Relaxed structures from a DFT study of interstitial Cu at the Ga core of the 90° Shockley partial in GaAs (F-43m)

They can include metastable forms and reference structures, such as a clean host or a free molecule. Learned potentials proposed many of the starting structures, and made any amorphous part.

The defect in the dipole's cell (As288CuGa288, net moment 1 μB), relaxed in r2SCAN:
577
Lattice="19.6274 -19.6999 0.0151 21.968 19.6999 -0.0305 0 0 16.0337" pbc="T T T"
As 20.422 -16.827 0.016
Ga 22.706 -15.994 0.01
As 15.675 -13.54 0.018
As 22.613 -13.539 0.009
Ga 17.993 -12.715 0.017
As 10.981 -10.262 0.024
As 17.965 -10.253 0.011
Ga 20.282 -9.434 0.008
As 20.32 -6.975 0.007
Ga 29.482 -6.224 0.013
Ga 8.592 -6.13 0.017
Ga 15.702 -6.147 0.002
Ga 22.636 -6.15 0.001
As 29.519 -3.785 -0.004
As 36.206 -3.766 0.008
As 8.498 -3.671 0.011
As 22.76 -3.691 -0.003
Ga 3.806 -2.87 0.013
Ga 18.195 -2.869 0
As 18.549 -0.425 -0.008
Ga 1.099 0.414 0.018
Ga 7.898 0.4 0.029
As 35.438 2.812 0.013
As 21.144 2.874 -0.006
As 14.349 3.019 -0.001
Ga 23.478 3.708 -0.01
Ga 37.742 3.698 0
Ga 16.645 3.761 0.005
As 30.603 6.098 0.026
As 16.706 6.192 0.007
As 23.584 6.163 -0.004
Ga 32.942 6.945 0.007
Ga 19.003 6.998 -0.001
Ga 25.916 6.972 -0.001
As 12.129 9.407 -0.012
As 19.019 9.442 0.002
As 25.947 9.433 -0.002
Ga 14.424 10.214 0.024
Ga 21.318 10.266 -0.006
Ga 28.273 10.253 0.009
As 21.277 12.719 -0.008
As 28.244 12.719 -0.006
Ga 16.673 13.493 -0.002
Ga 23.58 13.541 -0.011
As 23.472 15.995 -0.019
Ga 18.835 16.806 -0.011
As 3.439 -0.42 0.059
Ga 30.596 3.609 0.072
As 14.396 12.65 0.062
Ga 31.805 -3.01 0.161
Ga 14.001 0.631 0.247
As 32.286 -0.658 0.56
Ga 11.742 0.533 1.179
Ga 12.178 -6.072 1.942
As 12.237 -3.586 1.851
As 28.752 -0.479 1.945
As 34.681 -0.525 1.908
Ga 24.333 0.425 1.928
As 10.9 2.948 1.918
Ga 8.692 7.022 1.947
As 16.975 -16.825 2.024
Ga 19.274 -15.989 2.022
As 19.165 -13.535 2.018
As 26.035 -13.492 1.99
Ga 14.468 -12.755 2.024
Ga 21.466 -12.714 2.013
As 14.465 -10.27 2.013
As 21.433 -10.259 2.01
As 28.303 -10.25 1.987
Ga 30.614 -9.499 2
Ga 9.817 -9.403 2.03
Ga 16.798 -9.438 2.018
Ga 23.732 -9.429 2.008
As 30.607 -7.075 2.001
As 16.839 -6.968 2.021
As 23.761 -6.979 2.005
As 9.828 -6.909 2.014
Ga 19.175 -6.153 2.013
Ga 26.065 -6.174 1.998
As 5.024 -3.671 2.027
As 19.306 -3.692 2.016
As 26.156 -3.72 1.994
Ga 21.644 -2.855 1.999
Ga 28.46 -2.935 1.998
Ga 35.106 -2.923 2.023
Ga 14.684 -2.824 1.982
As 21.975 -0.408 1.982
Ga 4.618 0.43 2.041
Ga 17.538 0.417 2.026
Ga 39.282 0.419 1.988
As 4.223 2.878 2
As 17.722 2.874 2.005
As 24.64 2.872 1.983
Ga 34.169 3.548 2.024
Ga 20.027 3.707 2.002
Ga 27.017 3.663 1.99
Ga 6.467 3.772 1.964
Ga 13.2 3.784 2.001
As 27.09 6.134 1.997
As 34.102 6.058 2.004
As 13.249 6.212 2.007
As 20.129 6.16 2.002
Ga 29.441 6.934 2.037
Ga 15.559 6.978 2.011
Ga 22.439 6.99 2
As 15.571 9.415 2.023
As 22.472 9.447 2
As 29.462 9.424 2.013
Ga 17.863 10.245 2.006
Ga 24.788 10.27 2
As 17.824 12.692 2.005
As 24.76 12.731 1.996
Ga 20.111 13.526 1.998
Ga 27.078 13.565 2
As 20.003 15.977 1.988
Ga 22.282 16.815 1.984
As 21.973 19.272 1.988
Ga 32.887 -6.261 2.101
Ga 7.343 -2.8 2.053
As 15.252 -0.411 2.055
As 31.716 2.747 2.115
As 32.859 -3.834 2.184
As 7.002 -0.342 2.159
Ga 31.025 0.361 2.357
Cu 10.16 0.913 3.009
As 11.899 -0.508 3.723
Ga 11.171 -2.863 3.939
Ga 27.637 0.4 3.905
Ga 35.826 0.4 3.89
As 20.433 -16.824 4.026
Ga 22.717 -15.988 4.024
As 15.682 -13.542 4.023
As 22.612 -13.539 4.018
Ga 17.998 -12.717 4.02
Ga 24.898 -12.709 4.012
As 10.981 -10.27 4.029
As 17.97 -10.258 4.017
As 24.86 -10.266 4.009
Ga 27.156 -9.47 3.997
Ga 13.304 -9.4 4.008
Ga 20.287 -9.439 4.014
As 20.324 -6.982 4.012
As 27.156 -7.039 4.002
As 13.323 -6.909 3.986
Ga 29.466 -6.326 4.002
Ga 22.636 -6.15 4.007
Ga 15.679 -6.118 4.022
Ga 8.669 -6.029 4.026
As 29.465 -3.914 3.985
As 36.239 -3.752 4.022
As 22.756 -3.696 4.002
As 15.782 -3.648 4.031
As 8.688 -3.516 4.025
Ga 3.786 -2.874 4.02
Ga 25.071 -2.875 3.995
Ga 18.167 -2.849 4.017
As 3.457 -0.417 4.013
As 25.338 -0.423 3.975
As 38.183 -0.428 3.985
Ga 1.133 0.422 4.003
Ga 20.881 0.425 4.019
As 28.152 2.822 4.018
As 35.437 2.844 4.018
As 14.293 2.881 3.983
As 21.157 2.876 4.002
As 7.528 3.056 4.019
Ga 16.597 3.697 4.005
Ga 23.492 3.705 3.992
Ga 37.754 3.699 3.993
Ga 9.808 3.87 3.974
As 16.681 6.147 4.012
As 23.597 6.166 3.998
As 9.835 6.286 3.962
Ga 32.943 6.933 4.01
Ga 12.138 7.032 4.008
Ga 18.984 6.971 4.005
Ga 25.929 6.985 3.997
As 19.009 9.421 4.005
As 12.131 9.455 4.008
As 25.969 9.455 3.999
Ga 14.439 10.215 4.032
Ga 21.309 10.256 4.004
Ga 28.3 10.292 4.008
As 21.272 12.709 4.002
As 28.303 12.778 3.999
Ga 16.688 13.504 4.016
Ga 23.573 13.534 3.998
As 23.46 15.988 3.991
Ga 18.863 16.819 3.996
As 18.534 -0.406 4.076
Ga 14.157 0.423 4.051
Ga 30.583 3.589 4.111
As 30.599 6.083 4.065
As 14.421 12.642 4.062
Ga 31.683 -3.038 4.195
Ga 8.057 0.672 4.21
As 31.179 -0.635 4.704
Ga 10.464 0.595 5.437
As 28.876 -0.618 5.745
As 34.831 -0.465 5.927
As 10.94 2.963 5.926
As 16.968 -16.825 6.034
Ga 19.271 -15.993 6.032
As 19.161 -13.538 6.028
As 26.032 -13.47 6.04
Ga 14.508 -12.709 6.024
Ga 21.465 -12.717 6.026
As 21.429 -10.262 6.021
As 14.484 -10.24 6.011
As 28.304 -10.236 6.009
Ga 30.611 -9.47 6.029
Ga 9.816 -9.407 6.032
Ga 16.813 -9.427 6.019
Ga 23.729 -9.434 6.013
As 16.853 -6.966 6.012
As 23.754 -6.986 6.013
As 30.607 -7.044 6.03
As 9.826 -6.914 6.031
Ga 19.185 -6.153 6.014
Ga 26.06 -6.195 6.008
Ga 12.179 -6.089 6.021
As 26.133 -3.75 6.004
As 5.009 -3.689 6.016
As 19.315 -3.697 6.01
As 12.243 -3.606 6.025
Ga 28.436 -3.017 5.969
Ga 21.65 -2.861 6.008
Ga 35.092 -2.927 6.012
Ga 7.32 -2.814 6.009
As 6.823 -0.376 6.043
As 21.982 -0.415 6.017
Ga 4.514 0.431 6.029
Ga 24.298 0.44 5.994
Ga 39.317 0.424 5.975
As 4.218 2.887 6.021
As 17.701 2.869 6.015
As 24.621 2.884 6.005
Ga 13.238 3.739 5.995
Ga 20.02 3.695 6.004
Ga 26.982 3.696 5.993
Ga 34.248 3.684 6.037
As 34.155 6.149 6.017
As 13.259 6.18 5.995
As 20.124 6.154 6.008
As 27.078 6.158 6.009
Ga 8.695 7.034 5.987
Ga 15.56 6.973 6.018
Ga 22.438 6.981 6.002
Ga 29.425 6.962 6.04
As 15.575 9.412 6.032
As 22.47 9.439 6.006
As 29.456 9.441 6.02
Ga 17.87 10.233 6.011
Ga 24.787 10.26 6.004
As 17.839 12.677 6.008
As 24.756 12.721 6
Ga 20.12 13.53 6.008
Ga 27.072 13.551 5.998
As 20.017 15.983 6.002
Ga 22.297 16.824 6.001
As 22.027 19.285 5.995
Ga 32.904 -6.274 6.079
As 32.874 -3.843 6.141
Ga 14.651 -2.792 6.058
Ga 17.35 0.422 6.077
As 31.919 2.814 6.132
Ga 6.46 3.799 6.05
As 14.958 -0.341 6.208
Ga 32.585 0.428 6.401
As 10.171 -0.411 7.668
Ga 10.82 -2.812 7.916
As 25.499 -0.419 7.929
Ga 27.894 0.414 7.869
Ga 35.936 0.381 7.907
As 20.43 -16.825 8.04
Ga 22.711 -15.989 8.041
As 15.678 -13.535 8.034
As 22.619 -13.532 8.031
Ga 17.997 -12.711 8.034
Ga 24.893 -12.658 8.032
As 10.98 -10.258 8.042
As 17.967 -10.25 8.029
As 24.873 -10.219 8.023
Ga 13.315 -9.432 8.022
Ga 20.285 -9.432 8.026
Ga 27.177 -9.421 8.013
As 13.359 -6.961 8.002
As 20.322 -6.973 8.024
As 27.2 -6.978 8.016
Ga 29.508 -6.195 8.028
Ga 8.594 -6.127 8.035
Ga 15.704 -6.147 8.021
Ga 22.639 -6.148 8.018
As 36.23 -3.788 8.006
As 8.503 -3.666 8.034
As 15.833 -3.689 8.017
As 22.763 -3.689 8.014
As 29.566 -3.74 8.014
Ga 3.818 -2.864 8.037
Ga 18.193 -2.869 8.018
Ga 25.084 -2.86 8.001
As 18.544 -0.425 8.023
As 38.241 -0.435 7.985
Ga 1.152 0.42 8.05
Ga 20.861 0.428 8.002
As 35.448 2.821 8.029
As 7.62 2.905 8.008
As 21.143 2.876 8.013
As 28.188 2.854 7.972
As 14.366 3.006 8.019
Ga 23.476 3.711 8.007
Ga 37.757 3.706 8.016
Ga 9.866 3.79 7.957
Ga 16.649 3.761 8.019
As 30.603 6.099 8.039
As 9.838 6.219 7.972
As 16.713 6.194 8.022
As 23.583 6.165 8.013
Ga 12.138 6.992 7.999
Ga 19.007 7.001 8.015
Ga 25.915 6.975 8.015
Ga 32.939 6.951 8.019
As 12.133 9.419 8.003
As 19.024 9.446 8.019
As 25.947 9.436 8.015
Ga 14.431 10.215 8.038
Ga 21.323 10.268 8.013
Ga 28.273 10.256 8.024
As 21.285 12.721 8.013
As 28.246 12.722 8.011
Ga 16.69 13.474 8.008
Ga 23.588 13.544 8.009
As 23.483 15.999 8.004
Ga 18.853 16.801 8.004
As 3.499 -0.409 8.079
Ga 7.891 0.433 8.072
Ga 30.596 3.61 8.082
As 14.405 12.65 8.073
Ga 31.88 -3.013 8.202
Ga 13.899 0.624 8.282
As 32.44 -0.625 8.696
Ga 11.656 0.614 9.313
As 34.713 -0.611 9.78
As 12.245 -3.576 9.874
As 28.776 -0.473 9.936
Ga 24.332 0.428 9.943
As 10.969 2.928 9.926
As 16.979 -16.821 10.041
Ga 19.279 -15.987 10.043
As 19.165 -13.534 10.035
As 26.039 -13.495 10.013
Ga 14.469 -12.754 10.04
Ga 21.467 -12.711 10.032
As 14.466 -10.271 10.033
As 21.435 -10.257 10.027
As 28.303 -10.251 10.009
Ga 30.613 -9.503 10.018
Ga 9.816 -9.396 10.048
Ga 16.798 -9.438 10.035
Ga 23.733 -9.423 10.029
As 30.605 -7.079 10.019
As 16.84 -6.968 10.038
As 23.765 -6.974 10.023
As 9.828 -6.902 10.034
Ga 19.176 -6.153 10.03
Ga 26.071 -6.167 10.017
Ga 12.178 -6.062 9.964
As 5.028 -3.673 10.048
As 19.305 -3.692 10.033
As 26.164 -3.713 10.007
Ga 35.107 -3.029 10.026
Ga 21.642 -2.855 10.015
Ga 28.471 -2.93 10.013
Ga 14.686 -2.81 9.997
As 21.976 -0.407 9.999
Ga 17.505 0.418 10.046
Ga 39.28 0.426 10.006
As 4.233 2.875 10.024
As 17.718 2.874 10.023
As 24.638 2.875 10
Ga 34.155 3.563 10.028
Ga 20.022 3.706 10.021
Ga 27.015 3.665 10.006
Ga 6.48 3.767 9.991
Ga 13.21 3.827 9.993
As 27.089 6.136 10.013
As 34.1 6.067 10.016
As 13.27 6.242 10.021
As 20.128 6.16 10.021
Ga 29.438 6.94 10.049
Ga 8.697 7.021 9.973
Ga 15.575 6.992 10.027
Ga 22.438 6.99 10.019
As 15.581 9.425 10.038
As 22.472 9.446 10.02
As 29.462 9.429 10.028
Ga 17.87 10.25 10.025
Ga 24.788 10.27 10.019
As 17.829 12.695 10.027
As 24.762 12.73 10.017
Ga 20.116 13.527 10.017
Ga 27.08 13.565 10.021
As 20.006 15.979 10.011
Ga 22.286 16.817 10.005
As 21.976 19.275 10.002
Ga 32.892 -6.301 10.12
Ga 7.345 -2.797 10.082
As 15.215 -0.398 10.073
Ga 4.652 0.428 10.085
As 31.706 2.766 10.135
As 32.856 -3.875 10.228
As 7.032 -0.34 10.207
Ga 31.03 0.383 10.411
As 11.764 -0.37 11.635
Ga 11.188 -2.758 11.93
As 38.078 -0.432 11.948
Ga 27.654 0.396 11.91
Ga 35.686 0.402 11.944
As 20.432 -16.826 12.044
Ga 22.718 -15.992 12.042
As 15.672 -13.55 12.039
As 22.611 -13.542 12.036
Ga 17.992 -12.722 12.037
Ga 24.899 -12.715 12.03
As 10.981 -10.267 12.045
As 17.967 -10.262 12.034
As 24.859 -10.27 12.028
Ga 27.155 -9.475 12.018
Ga 13.303 -9.396 12.026
Ga 20.283 -9.441 12.031
As 20.323 -6.983 12.028
As 27.154 -7.044 12.02
As 13.324 -6.905 12.002
Ga 29.464 -6.334 12.022
Ga 15.679 -6.114 12.038
Ga 22.635 -6.149 12.023
Ga 8.672 -6.01 12.045
As 29.456 -3.921 12.002
As 22.755 -3.695 12.015
As 15.779 -3.646 12.046
As 8.701 -3.499 12.046
Ga 3.782 -2.88 12.038
Ga 25.07 -2.872 12.006
Ga 18.163 -2.849 12.034
As 3.442 -0.424 12.03
As 25.349 -0.421 11.982
Ga 1.121 0.418 12.022
Ga 20.878 0.425 12.035
As 28.151 2.824 12.032
As 35.411 2.849 12.021
As 14.284 2.874 11.98
As 21.154 2.876 12.02
As 7.569 3.003 12.012
Ga 16.581 3.691 12.02
Ga 23.49 3.704 12.01
Ga 37.747 3.69 12.007
Ga 9.851 3.807 11.952
As 16.68 6.144 12.029
As 9.844 6.235 11.965
As 23.597 6.165 12.016
Ga 32.941 6.937 12.028
Ga 12.134 7.022 12.021
Ga 18.981 6.97 12.024
Ga 25.93 6.984 12.016
As 12.127 9.445 12.025
As 19.007 9.421 12.027
As 25.97 9.454 12.017
Ga 21.307 10.254 12.023
Ga 28.302 10.295 12.026
As 21.269 12.708 12.022
As 28.307 12.78 12.017
Ga 16.682 13.494 12.039
Ga 23.57 13.531 12.017
As 23.455 15.985 12.011
Ga 18.844 16.817 12.008
As 36.224 -3.758 12.06
As 18.529 -0.405 12.086
Ga 14.056 0.403 12.054
Ga 30.573 3.61 12.132
As 30.595 6.097 12.08
Ga 14.438 10.199 12.051
As 14.419 12.623 12.087
Ga 31.671 -3.049 12.226
Ga 8.064 0.614 12.286
As 31.148 -0.643 12.7
Ga 10.305 0.599 13.306
As 28.861 -0.632 13.763
As 10.935 2.914 13.931
As 16.952 -16.829 14.046
Ga 19.26 -16 14.045
As 19.153 -13.544 14.044
As 26.036 -13.5 14.046
Ga 14.504 -12.711 14.043
Ga 21.458 -12.722 14.04
As 21.424 -10.267 14.037
As 28.303 -10.263 14.021
As 14.483 -10.242 14.026
Ga 30.606 -9.486 14.046
Ga 9.818 -9.403 14.049
Ga 16.812 -9.428 14.036
Ga 23.723 -9.44 14.028
As 16.852 -6.967 14.028
As 23.747 -6.991 14.028
As 9.828 -6.909 14.046
Ga 19.184 -6.153 14.03
Ga 26.053 -6.202 14.024
Ga 12.174 -6.064 14.025
As 26.118 -3.756 14.017
As 4.999 -3.705 14.032
As 19.315 -3.697 14.024
As 12.231 -3.574 14.02
Ga 28.419 -3.034 13.988
Ga 21.652 -2.861 14.023
Ga 35.057 -2.922 14.049
Ga 7.302 -2.818 14.024
As 34.753 -0.464 13.994
As 21.99 -0.416 14.028
Ga 24.309 0.437 14.007
Ga 39.231 0.413 13.974
As 4.22 2.876 14.031
As 17.692 2.869 14.032
As 24.623 2.882 14.021
Ga 13.22 3.721 13.985
Ga 20.014 3.693 14.022
Ga 26.984 3.693 14.012
Ga 6.476 3.762 14.033
As 34.152 6.144 14.032
As 13.254 6.166 14.01
As 20.121 6.151 14.027
As 27.08 6.155 14.027
Ga 8.701 7.001 13.985
Ga 15.554 6.966 14.033
Ga 22.435 6.977 14.021
As 22.468 9.434 14.024
As 29.457 9.444 14.038
Ga 17.863 10.234 14.031
Ga 24.784 10.254 14.021
As 17.829 12.68 14.035
As 24.75 12.712 14.018
Ga 20.11 13.533 14.023
Ga 27.065 13.54 14.014
As 20 15.988 14.017
Ga 22.281 16.824 14.013
As 21.964 19.282 13.988
As 30.597 -7.06 14.05
Ga 32.892 -6.287 14.098
Ga 14.642 -2.795 14.073
As 6.75 -0.406 14.086
Ga 4.468 0.415 14.063
Ga 17.345 0.423 14.081
As 31.898 2.828 14.141
Ga 34.231 3.678 14.063
Ga 29.425 6.965 14.062
As 15.57 9.405 14.054
As 32.851 -3.862 14.166
As 14.953 -0.343 14.191
Ga 32.473 0.431 14.422
As 10.186 -0.414 15.608
Ga 10.808 -2.802 15.922
As 25.502 -0.422 15.948
Ga 27.901 0.408 15.897
Ga 9.822 3.767 15.925
Ga 24.89 -12.675 16.034
As 24.865 -10.237 16.034
Ga 13.313 -9.428 16.035
Ga 27.168 -9.443 16.021
As 13.356 -6.953 16.007
As 27.181 -7.004 16.03
As 15.832 -3.687 16.03
Ga 25.082 -2.863 16.021
As 38.201 -0.435 16.009
Ga 20.868 0.426 16.013
Ga 35.873 0.353 16.015
As 28.189 2.849 15.992
As 7.594 2.875 16.018
As 9.835 6.199 15.986
Ga 12.133 6.977 16.012
